Relaxed surfaces of FeGeCo2 (P4/mmm)

Miller indices refer to the conventional cell with roughly a = 4.0 Å, c = 2.9 Å. A slab's termination, or an adsorbate's site, needn't be the most stable one. Unless it was free, the lattice is the bulk crystal's, which may come from another functional.

A (111) slab (10 Co, 5 Fe and 5 Ge atoms, net moment 26.5 μB), relaxed in RPBE:
20
Lattice="5.0236 0 0 1.7558 4.7068 0 0 0 22.3879" pbc="T T F"
Ge 1.64 1.138 6.88
Fe 4.991 3.465 7.096
Co 4.134 1.122 7.211
Co 2.496 3.481 7.211
Fe 3.262 2.264 9.116
Co 5.785 2.285 9.147
Co 4.163 4.622 9.147
Ge 6.692 4.646 9.148
Fe 1.512 1.05 11.194
Co 4.024 1.05 11.194
Co 2.39 3.403 11.194
Ge 4.902 3.403 11.194
Ge 3.111 2.16 13.24
Co 5.641 2.185 13.241
Co 4.018 4.521 13.241
Fe 6.542 4.542 13.272
Co 3.914 0.978 15.177
Co 2.284 3.325 15.177
Fe 4.813 3.341 15.292
Ge 1.384 0.961 15.508

A (111) slab with H added as an adsorbate (30 Co, 15 Fe, 15 Ge and 1 H atoms, net moment 79.2 μB), relaxed in RPBE with the first 36 atoms held:
61
Lattice="6.7795 4.7068 0 -1.512 9.4136 0 0 0 22.3879" pbc="T T F"
Ge 1.64 1.138 5.63
Ge 3.395 5.845 5.63
Ge 5.151 10.552 5.63
Fe -0.033 3.465 5.846
Fe 4.991 3.465 5.846
Fe 1.723 8.172 5.846
Co 2.496 3.481 5.961
Co 0.866 5.829 5.961
Co 5.89 5.829 5.961
Co -0.772 8.188 5.961
Co 4.252 8.188 5.961
Co 2.622 10.536 5.961
Co 0.761 2.285 7.897
Fe 3.262 2.264 7.866
Ge 1.669 4.646 7.898
Co 4.163 4.622 7.897
Ge 6.692 4.646 7.898
Fe -0.006 6.971 7.866
Co 2.517 6.992 7.897
Fe 5.017 6.971 7.866
Co 0.895 9.328 7.897
Co 5.919 9.328 7.897
Ge 3.425 9.353 7.898
Co 4.273 11.699 7.897
Fe 1.512 1.05 9.944
Ge -0.122 3.403 9.944
Co 2.39 3.403 9.944
Ge 4.902 3.403 9.944
Co 0.756 5.757 9.944
Fe 3.268 5.757 9.944
Co 5.78 5.757 9.944
Co -0.878 8.11 9.944
Ge 1.634 8.11 9.944
Co 4.146 8.11 9.944
Co 2.512 10.463 9.944
Fe 5.024 10.463 9.944
Co 0.619 2.185 12.001
Ge 3.11 2.159 11.973
Fe 1.522 4.53 12.036
Co 4.014 4.517 11.986
Fe 6.531 4.535 12.018
Ge -0.155 6.858 11.979
Co 2.366 6.891 11.99
Ge 4.859 6.871 11.979
Co 0.751 9.23 12.001
Co 5.771 9.222 11.99
Fe 3.264 9.256 12.036
Co 4.123 11.596 11.986
Co 0.647 5.681 13.926
Co 5.635 5.691 13.913
Co -0.99 7.998 13.913
Co 4.036 8.034 13.926
Fe -0.211 3.335 14.045
Co 2.293 3.267 13.964
Fe 1.539 8.05 14.045
Co 2.35 10.42 13.964
Fe 4.833 3.355 14.058
Ge 1.312 0.911 14.215
Ge 3.125 5.656 14.234
Ge 4.88 10.365 14.234
H 3.544 2.46 14.914

A (111) slab (30 Co, 15 Fe and 15 Ge atoms, net moment 79.5 μB), relaxed in RPBE with the first 36 atoms held:
60
Lattice="6.7795 4.7068 0 -1.512 9.4136 0 0 0 22.3879" pbc="T T F"
Ge 1.64 1.138 5.63
Ge 3.395 5.845 5.63
Ge 5.151 10.552 5.63
Fe -0.033 3.465 5.846
Fe 4.991 3.465 5.846
Fe 1.723 8.172 5.846
Co 2.496 3.481 5.961
Co 0.866 5.829 5.961
Co 5.89 5.829 5.961
Co -0.772 8.188 5.961
Co 4.252 8.188 5.961
Co 2.622 10.536 5.961
Co 0.761 2.285 7.897
Fe 3.262 2.264 7.866
Ge 1.669 4.646 7.898
Co 4.163 4.622 7.897
Ge 6.692 4.646 7.898
Fe -0.006 6.971 7.866
Co 2.517 6.992 7.897
Fe 5.017 6.971 7.866
Co 0.895 9.328 7.897
Co 5.919 9.328 7.897
Ge 3.425 9.353 7.898
Co 4.273 11.699 7.897
Fe 1.512 1.05 9.944
Ge -0.122 3.403 9.944
Co 2.39 3.403 9.944
Ge 4.902 3.403 9.944
Co 0.756 5.757 9.944
Fe 3.268 5.757 9.944
Co 5.78 5.757 9.944
Co -0.878 8.11 9.944
Ge 1.634 8.11 9.944
Co 4.146 8.11 9.944
Co 2.512 10.463 9.944
Fe 5.024 10.463 9.944
Co 0.612 2.182 11.991
Ge 3.107 2.157 11.991
Fe 1.514 4.538 12.02
Co 4.014 4.519 11.991
Fe 6.538 4.539 12.019
Ge -0.16 6.864 11.99
Co 2.369 6.889 11.991
Ge 4.863 6.864 11.99
Co 0.746 9.225 11.991
Fe 3.269 9.246 12.02
Co 5.77 9.225 11.991
Co 4.125 11.596 11.991
Co 2.279 3.327 13.927
Co 0.645 5.679 13.924
Co 5.669 5.679 13.925
Co -0.989 8.033 13.925
Co 4.035 8.033 13.924
Co 2.402 10.386 13.927
Fe -0.215 3.338 14.043
Fe 4.807 3.338 14.043
Fe 1.54 8.046 14.043
Ge 1.384 0.961 14.254
Ge 3.14 5.667 14.255
Ge 4.895 10.375 14.255
